Relaxed point defects in Al2BiP (I-42d)

Each is one defect in a periodic cell, named by the atoms that it adds and removes. Nearby atoms may have rearranged, and its site needn't be the most stable one. Unless it was free, the lattice is the bulk crystal's, which may come from another functional.

Ag in place of one Al atom (AgAl23Bi12P12, charge +3, atomic moments summing to 0.6 μB), relaxed in r2SCAN+rVV10:
48
Lattice="2.9507 -8.8521 -5.8252 2.9507 8.8521 -5.8252 8.8521 -2.9507 5.8252" pbc="T T T"
Bi 5.899 -2.929 -8.791
Bi 5.732 2.911 -8.616
P 8.808 -0.164 -8.532
Al 4.367 -4.653 -7.389
Al 4.403 0.953 -7.268
Al 7.315 -1.321 -7.159
P 5.8 -5.813 -5.92
Bi 3.095 2.993 -5.937
Bi 8.896 -3.091 -5.767
Bi 8.846 2.984 -5.775
P 5.887 -0.066 -5.747
Al 6.958 -4.469 -4.374
Al 12.956 -4.417 -4.418
Al 10.606 -1.465 -4.383
Al 7.075 1.472 -4.357
Al 4.755 4.446 -4.362
Ag 4.962 -7.387 -4.278
Al 4.643 -1.506 -4.325
Bi 8.823 -5.925 -2.954
P 5.856 -2.98 -2.908
P 11.748 -3.009 -2.94
Bi 8.848 -0.008 -2.928
Bi 2.926 0.066 -2.929
P 5.896 2.95 -2.92
Al 10.331 -9.824 -1.52
Al 10.257 -4.161 -1.486
Al 7.324 -1.748 -1.482
Al 4.367 1.833 -1.466
Al 10.353 1.751 -1.518
Al 7.401 4.115 -1.507
Al 7.31 -7.653 -1.44
Al 4.414 -4.126 -1.414
Al 1.502 -1.684 -1.42
P 8.834 -2.922 -0.064
P 8.891 2.934 -0.067
Bi 11.715 -11.658 -0.027
P 8.83 -8.8 0.005
Bi 11.774 -5.91 -0.026
P 2.947 -2.889 0.038
Bi 5.849 0.023 -0.037
Al 10.005 -7.328 1.449
Al 7.727 -4.385 1.439
Al 10.063 -1.481 1.354
Al 7.64 1.508 1.362
Al 4.099 -1.383 1.491
P 8.874 0.042 2.774
P 8.884 -5.83 2.938
Bi 5.995 -2.915 2.96

Ge in place of one P atom (Al64Bi32GeP31, charge -1), relaxed in r2SCAN+rVV10:
128
Lattice="0 -11.8027 -11.6503 -11.8027 0 -11.6503 11.8027 0 -11.6503" pbc="T T T"
Al -1.498 -10.647 -30.614
P 0.005 -5.91 -29.119
Al -4.691 -10.321 -27.673
Al -1.188 -7.4 -27.676
Al 1.165 -10.281 -27.646
Bi 2.944 -11.787 -26.223
P -5.894 -8.858 -26.21
P 5.901 -8.852 -26.205
P 0.003 -8.815 -26.168
P 0.001 -2.953 -26.209
Al -7.377 -10.041 -24.76
Al -1.488 -10.041 -24.767
Al 4.414 -10.049 -24.762
Al -4.415 -7.665 -24.761
Al -1.487 -4.143 -24.762
Al 1.483 -7.646 -24.736
P -8.849 -8.853 -23.3
P -2.95 -8.853 -23.293
P 2.955 -8.851 -23.29
Bi -0.001 -5.892 -23.3
P 2.951 -2.953 -23.298
Al 7.643 -10.334 -21.868
Al -10.039 -10.327 -21.841
Al -4.14 -10.333 -21.846
Al 1.76 -10.335 -21.849
Al -7.66 -7.374 -21.847
Al -1.763 -7.366 -21.848
Al 4.14 -7.368 -21.841
Al -4.143 -4.432 -21.849
Al 1.752 -4.427 -21.845
Al -1.766 -1.477 -21.842
Bi -5.901 -8.855 -20.389
Bi 11.787 -8.857 -20.392
Bi -0.001 -8.85 -20.393
Bi 5.905 -8.845 -20.391
P -8.853 -5.909 -20.384
P -2.949 -5.897 -20.387
P 2.95 -5.897 -20.385
P 8.853 -5.905 -20.384
Bi 5.897 -2.958 -20.391
Bi 0.013 -2.947 -20.394
Al 1.496 -1.158 -18.965
Al -7.381 -10.614 -18.932
Al -1.47 -10.612 -18.933
Al 4.44 -10.613 -18.936
Al -10.331 -7.111 -18.934
Al -4.431 -7.085 -18.939
Al 1.466 -7.081 -18.933
Al 7.373 -7.083 -18.918
Al -7.372 -4.721 -18.937
Al -1.471 -4.695 -18.937
Al 4.43 -4.719 -18.918
Al -4.423 -1.191 -18.934
Bi 8.853 -8.851 -17.506
Bi -8.84 -8.847 -17.459
Bi -2.954 -8.849 -17.48
Bi 2.954 -8.849 -17.486
P -5.901 -5.903 -17.475
P -0.005 -5.894 -17.47
P 5.901 -5.902 -17.466
Bi -8.849 -2.955 -17.479
Bi -2.961 -2.958 -17.464
Bi 2.949 -2.952 -17.507
P -5.895 0.001 -17.471
Ge -0.001 -0.001 -17.461
P 5.895 -0.003 -17.47
Al -4.721 -10.323 -16.022
Al 1.193 -10.318 -16.023
Al -7.079 -7.385 -16.032
Al -1.19 -7.377 -16.02
Al 4.721 -7.387 -16.019
Al -10.612 -4.427 -16.018
Al -4.722 -4.418 -16.033
Al 1.189 -4.405 -16.026
Al 7.083 -4.418 -16.018
Al -7.081 -1.481 -16.023
Al -1.163 -1.527 -15.997
Al 4.692 -1.484 -16.023
P -0.001 -8.851 -14.56
Bi -8.844 -5.906 -14.57
Bi -2.958 -5.898 -14.571
Bi 2.95 -5.902 -14.579
Bi 8.852 -5.905 -14.579
P -5.899 -2.951 -14.556
P 5.894 -2.948 -14.56
Bi -2.943 -0.019 -14.575
P -0.001 -2.991 -14.518
Al -1.482 -10.043 -13.107
Al -4.418 -7.662 -13.112
Al 1.487 -7.662 -13.112
Al -1.481 -4.159 -13.086
Al -7.384 -4.138 -13.112
Al 4.416 -4.142 -13.111
Al -10.322 -1.76 -13.107
Al -4.411 -1.754 -13.112
Al 1.491 -1.766 -13.116
Al 7.376 -1.763 -13.11
Bi -5.901 -5.9 -11.655
Bi 5.901 -5.904 -11.66
P 8.847 -2.953 -11.651
Bi -5.89 0 -11.665
Bi 0.001 -0.002 -11.663
Bi 5.891 -0.001 -11.664
P -2.952 -8.849 -11.648
Bi 0.003 -5.912 -11.649
P -2.953 -2.953 -11.64
P 2.951 -2.954 -11.641
Al -1.752 -7.375 -10.192
Al -4.138 -4.433 -10.19
Al 1.765 -4.44 -10.196
Al -7.644 -1.468 -10.217
Al -1.758 -1.469 -10.198
Al 4.141 -1.472 -10.195
P -8.815 -0.001 -8.774
P 8.813 0 -8.774
Bi 0.002 -2.957 -8.741
Bi 5.899 -2.953 -8.738
P -2.95 -0.002 -8.732
P 2.952 0 -8.733
Al -1.465 -4.724 -7.28
Al -4.44 -1.19 -7.285
Al 1.471 -1.192 -7.283
Bi -2.953 -2.955 -5.835
P 0 -0.001 -5.819
Al -1.192 -1.486 -4.372
Bi -2.954 -0.002 -2.92
Bi 2.953 0 -2.92
Bi -0.001 0 0.001

Ge in place of one P atom (Al64Bi32GeP31, charge +1), relaxed in r2SCAN+rVV10:
128
Lattice="0 -11.8027 -11.6503 -11.8027 0 -11.6503 11.8027 0 -11.6503" pbc="T T T"
Al -1.528 -10.586 -30.63
P -5.901 -11.794 -29.113
Bi 2.877 -8.911 -29.14
Al -4.71 -10.312 -27.664
Al -1.21 -7.39 -27.665
Al 1.172 -10.352 -27.512
Bi -2.971 -11.791 -26.176
P -5.894 -8.855 -26.189
P 5.874 -8.864 -26.239
P -0.042 -8.837 -26.155
Bi -2.956 -5.906 -26.201
Bi 2.915 -5.912 -26.227
Al -7.38 -10.049 -24.752
Al 4.413 -10.025 -24.754
Al -1.492 -4.124 -24.759
Al -1.507 -10.03 -24.695
Al -4.42 -7.662 -24.733
Al 1.467 -7.648 -24.721
P -8.847 -8.856 -23.294
P 2.936 -8.86 -23.292
Bi -5.899 -5.899 -23.281
Bi -0.026 -5.877 -23.287
P -2.952 -2.949 -23.287
P -2.967 -8.836 -23.244
Al -10.044 -10.34 -21.855
Al 7.633 -10.316 -21.887
Al 1.798 -4.443 -21.859
Al -4.153 -10.341 -21.817
Al 1.751 -10.334 -21.828
Al -7.671 -7.378 -21.834
Al -1.765 -7.354 -21.807
Al 4.137 -7.379 -21.843
Al -4.128 -4.426 -21.829
Al -1.758 -1.459 -21.84
P 2.942 -11.799 -20.369
P 8.804 -11.786 -20.439
Bi -0.005 -8.852 -20.376
Bi 5.895 -8.857 -20.394
Bi -5.914 -8.847 -20.369
P -8.86 -5.927 -20.356
P 2.954 -5.91 -20.384
P 8.834 -5.912 -20.396
Bi -5.887 -2.955 -20.366
Bi 0.016 -2.983 -20.425
Bi 5.89 -2.974 -20.393
P -2.947 -5.874 -20.343
Al 1.588 -1.224 -19.002
Al -7.382 -10.641 -18.931
Al -1.476 -10.625 -18.931
Al 4.429 -10.61 -18.926
Al -10.378 -7.101 -18.929
Al -4.428 -7.09 -18.919
Al 1.475 -7.094 -18.926
Al 7.36 -7.088 -18.928
Al -7.382 -4.714 -18.926
Al -1.436 -4.701 -18.898
Al 4.451 -4.748 -18.921
Al -4.423 -1.156 -18.926
Ge 0.005 -0.07 -17.581
Bi -2.953 -8.862 -17.479
Bi 2.954 -8.852 -17.471
Bi 8.831 -8.838 -17.492
P -5.91 -5.906 -17.47
P 5.907 -5.918 -17.456
P 11.775 -5.905 -17.463
Bi 2.968 -2.996 -17.501
Bi 8.837 -2.963 -17.479
Bi -2.91 -2.891 -17.466
P 5.893 -0.022 -17.476
P 0.016 -5.913 -17.449
Al -4.721 -10.338 -16.034
Al 1.191 -10.333 -16.022
Al -7.119 -7.383 -16.022
Al -1.182 -7.404 -16.02
Al 4.72 -7.394 -16.004
Al -10.639 -4.414 -16.027
Al -4.707 -4.42 -16.012
Al 1.206 -4.427 -16.008
Al 7.085 -4.429 -16.007
Al -7.091 -1.48 -16.023
Al 4.721 -1.518 -16.034
Al -1.135 -1.455 -15.86
P 0.005 -8.867 -14.559
Bi -2.942 -5.906 -14.58
Bi 2.961 -5.911 -14.555
P -5.898 -2.951 -14.568
P 11.788 -2.945 -14.563
Bi -8.849 -0.005 -14.565
Bi 8.839 -0.008 -14.572
P 0.026 -2.992 -14.495
P 5.896 -2.963 -14.545
Bi 2.972 -0.069 -14.53
Al -1.487 -10.052 -13.121
Al -4.443 -7.666 -13.135
Al 1.488 -7.681 -13.111
Al -7.38 -4.151 -13.132
Al -1.485 -4.172 -13.073
Al 4.418 -4.148 -13.088
Al -10.326 -1.767 -13.117
Al -4.425 -1.78 -13.092
Al 7.38 -1.766 -13.104
Al 1.487 -1.793 -13.031
P -2.968 -8.851 -11.683
Bi -5.915 -5.911 -11.673
P -8.847 -2.967 -11.675
Bi -5.883 0 -11.663
Bi 5.869 -0.011 -11.671
Bi 0.012 -5.927 -11.649
P -2.958 -2.969 -11.637
P 2.966 -2.978 -11.592
Bi -0.012 -0.005 -11.633
Al -1.788 -7.372 -10.221
Al 1.754 -4.456 -10.164
Al -4.156 -4.444 -10.195
Al -7.628 -1.496 -10.239
Al -1.773 -1.486 -10.181
Al 4.141 -1.466 -10.162
Bi -0.021 -8.844 -8.784
P -8.797 -0.013 -8.808
Bi -0.01 -2.961 -8.728
P -2.959 -0.014 -8.724
Al -1.493 -4.724 -7.286
Al -4.443 -1.209 -7.288
Al 1.46 -1.192 -7.276
Bi 2.943 -2.951 -5.824
P -0.008 -0.005 -5.817
Al -1.204 -1.484 -4.378
Bi -0.002 -0.005 -0.016

Ge in place of one P atom (Al64Bi32GeP31, atomic moments summing to 0.6 μB), relaxed in r2SCAN+rVV10:
128
Lattice="0 -11.8027 -11.6503 -11.8027 0 -11.6503 11.8027 0 -11.6503" pbc="T T T"
Al -1.519 -10.614 -30.625
Bi 2.922 -8.879 -29.125
P 0.002 -5.906 -29.109
Al -4.701 -10.318 -27.676
Al -1.192 -7.395 -27.67
Al 1.157 -10.313 -27.562
Bi -2.96 -11.8 -26.199
P -5.893 -8.858 -26.207
P 5.891 -8.858 -26.21
Bi 2.945 -5.908 -26.214
P -0.003 -2.951 -26.207
P -0.017 -8.816 -26.149
Al -7.378 -10.044 -24.762
Al -4.416 -7.666 -24.754
Al -1.489 -4.141 -24.764
Al -1.495 -10.039 -24.729
Al 4.418 -10.038 -24.743
Al 1.48 -7.642 -24.719
Bi -5.89 -11.8 -23.309
P 2.949 -8.853 -23.281
P -2.96 -8.846 -23.271
Bi -0.012 -5.885 -23.29
Bi 5.9 -5.902 -23.299
Al -10.04 -10.328 -21.856
Al 7.639 -10.326 -21.871
Al -1.77 -1.474 -21.854
Al -4.143 -10.339 -21.832
Al 1.76 -10.336 -21.834
Al -7.665 -7.374 -21.846
Al -1.764 -7.363 -21.832
Al 4.14 -7.37 -21.83
Al -4.143 -4.434 -21.847
Al 1.765 -4.431 -21.845
P 8.812 -11.801 -20.433
Bi -5.909 -8.851 -20.385
Bi -0.004 -8.851 -20.385
Bi 5.903 -8.849 -20.385
P -8.85 -5.914 -20.373
P -2.956 -5.892 -20.374
P 2.947 -5.9 -20.38
P 8.851 -5.904 -20.379
Bi -5.898 -2.958 -20.384
Bi 0.007 -2.957 -20.411
Bi 5.894 -2.957 -20.385
Al 1.52 -1.188 -18.978
Al -7.379 -10.627 -18.934
Al -1.47 -10.615 -18.927
Al 4.435 -10.613 -18.93
Al -10.348 -7.101 -18.932
Al -4.432 -7.093 -18.931
Al 1.464 -7.084 -18.927
Al 7.365 -7.079 -18.915
Al -7.373 -4.716 -18.93
Al -1.459 -4.703 -18.933
Al 4.434 -4.728 -18.916
Al -4.429 -1.178 -18.934
Bi -2.955 -8.855 -17.476
Bi 2.951 -8.849 -17.479
Bi 8.847 -8.842 -17.497
P -5.903 -5.904 -17.469
P -0.006 -5.9 -17.462
P 5.899 -5.904 -17.459
Bi -8.851 -2.954 -17.474
Bi 2.951 -2.963 -17.5
Bi 8.847 -2.957 -17.479
Bi -2.929 -2.926 -17.473
P -5.9 0 -17.467
Ge -0.002 -0.007 -17.511
P 5.894 -0.005 -17.469
Al -4.718 -10.327 -16.021
Al 1.189 -10.321 -16.021
Al -7.093 -7.383 -16.014
Al -1.193 -7.387 -16.018
Al 4.719 -7.39 -16.015
Al -10.614 -4.42 -16.015
Al -4.714 -4.423 -16.014
Al 1.187 -4.41 -16.022
Al 7.08 -4.418 -16.014
Al -7.088 -1.481 -16.019
Al 4.698 -1.49 -16.028
Al -1.157 -1.495 -15.913
P -0.004 -8.856 -14.559
Bi -2.951 -5.899 -14.566
Bi 2.948 -5.902 -14.577
Bi 8.847 -5.906 -14.573
P -5.895 -2.95 -14.557
P 5.888 -2.95 -14.557
Bi 8.846 -0.005 -14.568
P 0.012 -2.993 -14.498
Bi 2.956 -0.011 -14.549
Al -1.487 -10.044 -13.109
Al -4.431 -7.661 -13.111
Al 1.484 -7.665 -13.116
Al -1.485 -4.165 -13.07
Al -7.377 -4.143 -13.108
Al 4.412 -4.144 -13.106
Al -10.323 -1.761 -13.109
Al -4.421 -1.766 -13.094
Al 1.491 -1.772 -13.08
Al 7.373 -1.762 -13.112
P -2.959 -8.847 -11.655
P 2.954 -8.85 -11.655
Bi 5.898 -5.905 -11.656
P -8.851 -2.957 -11.655
P 8.842 -2.955 -11.654
Bi 5.885 -0.006 -11.659
Bi 0.007 -5.92 -11.64
P -2.953 -2.953 -11.631
P 2.957 -2.963 -11.622
Bi -0.001 -0.004 -11.644
Al -1.769 -7.373 -10.195
Al -4.143 -4.433 -10.179
Al 1.762 -4.446 -10.183
Al -7.643 -1.478 -10.221
Al -1.761 -1.474 -10.183
Al 4.14 -1.47 -10.182
Bi -0.013 -8.847 -8.761
P -8.817 -0.001 -8.785
Bi 0.001 -2.959 -8.733
P -2.951 -0.005 -8.723
P 2.949 -0.002 -8.723
Al -1.467 -4.723 -7.275
Al -4.439 -1.194 -7.28
Al 1.467 -1.193 -7.275
P -0.002 -0.002 -5.814
Al -1.194 -1.486 -4.37
Bi 2.95 0 -2.918
Bi -0.004 0 -0.007

Co in place of one Al atom (Al23Bi12CoP12, atomic moments summing to 1.8 μB), loosely relaxed in r2SCAN+rVV10:
48
Lattice="2.9507 -8.8521 -5.8252 2.9507 8.8521 -5.8252 8.8521 -2.9507 5.8252" pbc="T T T"
Bi 5.892 -2.951 -8.734
P 8.784 0.073 -8.722
Al 4.441 -4.74 -7.279
Al 7.39 -1.198 -7.276
Al 4.438 1.128 -7.304
Bi 2.999 2.967 -5.875
P 5.813 -5.96 -5.752
Bi 8.84 -2.976 -5.815
P 5.895 -0.026 -5.814
P 11.814 -0.016 -5.827
Bi 8.859 2.949 -5.794
Bi 3.021 -8.75 -5.721
Al 7.048 -4.46 -4.378
Al 13.007 -4.423 -4.413
Al 4.69 -1.487 -4.36
Al 10.612 -1.487 -4.38
Al 7.068 1.474 -4.36
Al 4.719 4.442 -4.365
Co 4.8 -7.387 -4.331
Bi 2.986 -5.972 -2.954
Bi 8.831 -5.914 -2.917
P 11.797 -2.976 -2.936
P 5.902 -2.949 -2.919
Bi 2.932 0.016 -2.91
Bi 8.848 -0.005 -2.925
P 5.879 2.954 -2.909
Al 10.358 -10.042 -1.455
Al 10.311 -4.15 -1.479
Al 4.458 -4.15 -1.458
Al 7.363 -1.75 -1.457
Al 10.33 1.76 -1.484
Al 7.372 4.148 -1.471
Al 7.368 -7.681 -1.445
Al 1.46 -1.734 -1.428
Al 4.378 1.796 -1.434
Bi 11.805 -5.902 -0.031
P 2.946 -2.951 -0.01
P 8.851 -2.946 -0.025
Bi 5.884 0.025 -0.009
P 8.859 2.947 -0.029
Al 10.056 -7.382 1.439
Al 10.057 -1.471 1.419
Al 7.661 1.49 1.445
Al 7.672 -4.401 1.454
Al 4.088 -1.406 1.455
P 8.866 -5.886 2.912
Bi 5.898 -2.921 2.914
P 8.866 0.005 2.881

Co in place of one Al atom (Al23Bi12CoP12, charge +2), relaxed in r2SCAN+rVV10:
48
Lattice="2.9507 -8.8521 -5.8252 2.9507 8.8521 -5.8252 8.8521 -2.9507 5.8252" pbc="T T T"
P 8.715 0.056 -8.784
Bi 5.919 -2.976 -8.716
Al 4.379 -4.75 -7.288
Al 7.348 -1.192 -7.264
Al 4.397 1.134 -7.3
Bi 2.994 2.971 -5.863
Bi 8.8 -3.029 -5.811
P 5.881 0.001 -5.826
P 11.755 0.007 -5.835
Bi 8.838 2.947 -5.772
P 5.907 5.891 -5.808
Bi 3.076 -8.708 -5.694
P 5.723 -6.03 -5.73
Al 4.694 -1.486 -4.374
Al 10.562 -1.486 -4.382
Al 4.733 4.408 -4.353
Co 4.749 -7.362 -4.297
Al 6.976 -4.497 -4.343
Al 13 -4.432 -4.342
Al 7.051 1.466 -4.339
Bi 3.011 -5.987 -2.996
Bi 8.846 -5.907 -2.924
P 11.779 -2.975 -2.934
P 5.888 -2.947 -2.915
Bi 2.935 0.016 -2.943
Bi 8.844 0.004 -2.913
P 5.861 2.927 -2.874
Bi 8.847 5.919 -2.883
Al 10.314 -9.987 -1.451
Al 7.302 -7.645 -1.495
Al 10.294 -4.143 -1.467
Al 7.369 -1.756 -1.464
Al 10.332 1.759 -1.469
Al 7.362 4.124 -1.459
Al 4.464 -4.143 -1.445
Al 1.536 -1.738 -1.433
Al 4.351 1.751 -1.428
Bi 11.794 -5.926 -0.012
P 8.84 -2.95 -0.019
Bi 5.898 0.017 -0.01
P 8.888 2.969 -0.016
Al 9.99 -7.354 1.433
Al 10.043 -1.479 1.409
Al 4.102 -1.401 1.437
Al 7.67 1.501 1.434
Al 7.679 -4.409 1.456
P 8.845 -0.019 2.875
P 8.87 -5.864 2.957

Co in place of one Al atom (Al23Bi12CoP12, charge -2, atomic moments summing to 1.8 μB), loosely relaxed in r2SCAN+rVV10:
48
Lattice="2.9507 -8.8521 -5.8252 2.9507 8.8521 -5.8252 8.8521 -2.9507 5.8252" pbc="T T T"
Bi 5.883 -2.913 -8.756
P 8.789 0.018 -8.704
Al 4.437 -4.702 -7.318
Al 7.414 -1.214 -7.257
Al 4.485 1.225 -7.337
P 5.827 -5.929 -5.872
Bi 8.832 -3 -5.773
P 5.894 -0.019 -5.83
P 11.823 -0.017 -5.797
Bi 2.967 2.943 -5.848
Bi 3.092 -8.712 -5.682
Co 5.031 -7.372 -4.358
Al 6.996 -4.507 -4.389
Al 13.027 -4.351 -4.444
Al 4.68 -1.481 -4.384
Al 10.621 -1.494 -4.362
Al 7.089 1.482 -4.393
Al 4.699 4.458 -4.374
Bi 3.102 -6.001 -3.039
Bi 8.801 -5.936 -2.903
P 5.865 -2.967 -2.925
P 11.803 -2.961 -2.905
Bi 2.929 -0.007 -2.911
Bi 8.84 -0.002 -2.913
P 5.903 2.966 -2.943
P 11.796 2.959 -2.907
Al 4.35 -4.159 -1.484
Al 10.305 -4.154 -1.473
Al 7.329 -1.763 -1.462
Al 4.388 1.817 -1.479
Al 10.325 1.767 -1.455
Al 7.375 4.16 -1.469
Al 10.384 -10.068 -1.407
Al 7.354 -7.745 -1.433
Al 1.405 -1.716 -1.388
Bi 5.905 -5.892 -0.025
Bi 11.772 -5.923 -0.014
P 2.943 -2.928 0.003
P 8.829 -2.949 -0.018
Bi 5.85 0.018 -0.016
P 8.849 2.963 -0.014
Al 10.033 -1.468 1.442
Al 7.637 1.49 1.434
Al 10.081 -7.427 1.538
Al 7.649 -4.428 1.459
Al 4.084 -1.432 1.514
Bi 5.914 -2.918 2.92
P 8.83 0.016 2.883

Co in place of one Al atom (Al23Bi12CoP12, charge -4), loosely relaxed in r2SCAN+rVV10:
48
Lattice="2.9507 -8.8521 -5.8252 2.9507 8.8521 -5.8252 8.8521 -2.9507 5.8252" pbc="T T T"
Bi 5.923 -2.872 -8.685
P 8.747 0.154 -8.489
Al 4.467 -4.765 -7.37
Al 4.531 1.181 -7.315
Al 7.522 -1.252 -7.101
P 5.806 -6.1 -6.026
Bi 3.047 2.987 -5.86
P 11.883 -0.056 -5.765
P 5.901 -0.048 -5.763
Bi 3.11 -8.623 -5.662
Bi 8.721 -3.201 -5.58
Al 10.614 -1.587 -4.458
Al 13.076 -4.347 -4.423
Al 4.717 -1.588 -4.363
Al 7.127 1.511 -4.4
Al 4.739 4.575 -4.358
Co 5.088 -7.379 -4.334
Al 6.361 -5.389 -3.885
Bi 3.172 -6.011 -2.982
Bi 8.873 -0.045 -2.956
P 5.98 3.056 -2.989
Bi 8.885 -5.98 -2.914
P 5.867 -3.132 -2.918
P 11.825 -2.964 -2.889
Bi 2.982 -0.038 -2.938
Al 4.504 1.832 -1.568
Al 10.365 -10.095 -1.498
Al 10.351 -4.19 -1.462
Al 7.37 -1.866 -1.524
Al 10.33 1.75 -1.477
Al 7.44 4.32 -1.478
Al 7.453 -7.726 -1.366
Al 4.307 -4.066 -1.371
Al 1.339 -1.675 -1.421
Bi 5.928 -0.009 -0.108
Bi 11.813 -5.992 -0.028
Bi 5.956 -5.835 -0.002
P 8.873 -2.981 -0.021
P 2.895 -2.73 0.028
P 8.897 3.005 -0.047
Al 3.446 -0.507 1.032
Al 10.105 -1.478 1.398
Al 7.688 1.483 1.354
Al 10.121 -7.463 1.551
Al 7.622 -4.344 1.562
Bi 5.782 -2.726 2.738
P 8.865 0 2.803
P 8.849 -5.916 2.89

Co in place of one Al atom (Al23Bi12CoP12, charge -3, atomic moments summing to 1.1 μB), relaxed in r2SCAN+rVV10:
48
Lattice="2.9507 -8.8521 -5.8252 2.9507 8.8521 -5.8252 8.8521 -2.9507 5.8252" pbc="T T T"
Bi 5.918 -2.836 -8.742
Al 4.441 -4.696 -7.42
Al 4.504 1.204 -7.328
Al 7.573 -1.224 -7.211
P 5.823 -5.947 -6.065
Bi 2.984 2.965 -5.863
P 5.952 -0.032 -5.849
Bi 3.162 -8.605 -5.62
Bi 8.677 -3.14 -5.567
Al 13.068 -4.318 -4.473
Al 10.612 -1.555 -4.485
Al 4.752 -1.553 -4.428
Al 7.115 1.483 -4.392
Co 5.077 -7.159 -4.299
Al 4.695 4.485 -4.349
Al 6.407 -5.202 -3.942
Bi 3.09 -5.961 -2.988
Bi 2.977 -0.054 -2.984
Bi 8.88 -0.041 -2.958
P 5.945 2.993 -2.956
P 5.855 -8.708 -2.876
Bi 8.878 -5.912 -2.947
P 5.852 -3.05 -2.908
P 11.826 -2.934 -2.934
Al 4.419 1.79 -1.556
Al 10.359 -4.15 -1.496
Al 7.349 -1.809 -1.501
Al 10.321 1.774 -1.487
Al 10.419 -10.047 -1.408
Al 7.445 -7.712 -1.443
Al 4.319 -4.106 -1.408
Al 1.41 -1.645 -1.373
Al 7.328 4.252 -1.403
Bi 5.871 0.001 -0.062
P 8.919 -8.852 0.044
Bi 5.927 -5.884 -0.033
Bi 11.803 -5.949 -0.044
P 8.859 -2.966 -0.039
P 8.87 2.994 -0.044
P 2.921 -2.864 0.052
Al 10.062 -1.479 1.412
Al 7.662 1.492 1.373
Al 10.09 -7.391 1.549
Al 7.64 -4.389 1.471
Al 4.079 -1.348 1.541
P 8.83 0.005 2.817
P 8.859 -5.848 2.928
Bi 5.898 -2.875 2.928

Co in place of one Al atom (Al23Bi12CoP12, charge -1, atomic moments summing to 2.5 μB), loosely relaxed in r2SCAN+rVV10:
48
Lattice="2.9507 -8.8521 -5.8252 2.9507 8.8521 -5.8252 8.8521 -2.9507 5.8252" pbc="T T T"
Bi 5.89 -2.947 -8.727
Al 4.444 -4.742 -7.263
Al 7.403 -1.173 -7.303
Al 4.45 1.214 -7.316
P 5.862 -5.965 -5.799
Bi 8.836 -2.962 -5.821
P 5.901 -0.005 -5.844
P 11.809 -0.005 -5.82
Bi 2.958 2.951 -5.838
Bi 3.025 -8.794 -5.728
Co 4.802 -7.369 -4.353
Al 7.047 -4.462 -4.389
Al 13.004 -4.409 -4.397
Al 4.703 -1.474 -4.384
Al 10.613 -1.484 -4.374
Al 7.087 1.481 -4.386
Al 4.706 4.445 -4.368
Bi 3.018 -5.936 -2.986
P 5.867 -8.803 -2.94
Bi 8.837 -5.906 -2.916
P 5.89 -2.955 -2.927
P 11.803 -2.956 -2.917
Bi 2.947 -0.006 -2.91
Bi 8.847 0 -2.92
P 5.898 2.956 -2.928
P 11.788 2.965 -2.907
Al 7.365 -7.696 -1.465
Al 4.392 -4.141 -1.477
Al 10.326 -4.148 -1.465
Al 7.361 -1.764 -1.462
Al 4.407 1.79 -1.455
Al 10.321 1.765 -1.457
Al 7.371 4.148 -1.463
Al 10.357 -10.064 -1.421
Al 1.44 -1.737 -1.42
Bi 5.902 -5.894 -0.019
Bi 11.795 -5.916 -0.008
P 8.85 -2.951 -0.014
P 2.945 -2.94 0.001
Bi 5.889 0.005 -0.01
P 8.845 2.95 -0.007
Al 10.044 -7.387 1.492
Al 7.654 -4.419 1.45
Al 10.043 -1.477 1.453
Al 4.111 -1.442 1.476
Al 7.656 1.475 1.457
Bi 5.903 -2.933 2.919
P 8.85 -0.004 2.911

Co in place of one Al atom (Al23Bi12CoP12, charge +1, atomic moments summing to 1.1 μB), loosely relaxed in r2SCAN+rVV10:
48
Lattice="2.9507 -8.8521 -5.8252 2.9507 8.8521 -5.8252 8.8521 -2.9507 5.8252" pbc="T T T"
P 8.705 0.029 -8.777
Bi 5.923 2.858 -8.79
Bi 5.887 -2.971 -8.725
Al 4.424 -4.738 -7.272
Al 7.349 -1.211 -7.264
Al 4.415 1.121 -7.295
Bi 2.99 2.963 -5.866
Bi 8.831 -2.986 -5.813
P 5.877 -0.023 -5.807
P 11.76 0.014 -5.834
Bi 8.835 2.945 -5.78
P 5.903 5.881 -5.821
Bi 2.998 -8.757 -5.726
P 5.792 -5.974 -5.731
Al 7.031 -4.454 -4.367
Al 12.987 -4.427 -4.374
Al 4.681 -1.49 -4.355
Al 10.585 -1.479 -4.372
Al 4.714 4.422 -4.353
Co 4.767 -7.381 -4.342
Al 7.051 1.466 -4.345
Bi 8.825 -5.916 -2.919
P 11.772 -2.975 -2.928
P 5.892 -2.948 -2.915
Bi 2.93 0.022 -2.913
Bi 8.837 0.002 -2.911
P 5.87 2.944 -2.888
Al 7.298 -7.664 -1.494
Al 4.457 -4.158 -1.463
Al 10.293 -4.152 -1.471
Al 7.359 -1.755 -1.454
Al 10.329 1.757 -1.47
Al 7.363 4.138 -1.458
Al 10.321 -9.978 -1.449
Al 1.507 -1.748 -1.426
Al 4.365 1.785 -1.422
Bi 11.793 -5.908 -0.019
P 8.842 -2.947 -0.018
Bi 5.887 0.017 -0.002
P 8.865 2.95 -0.016
Al 10.023 -7.363 1.435
Al 10.046 -1.474 1.421
Al 4.094 -1.421 1.446
Al 7.659 1.492 1.45
Al 7.679 -4.413 1.451
P 8.864 -5.874 2.94
Bi 5.914 -2.932 2.939
P 8.861 -0.001 2.893
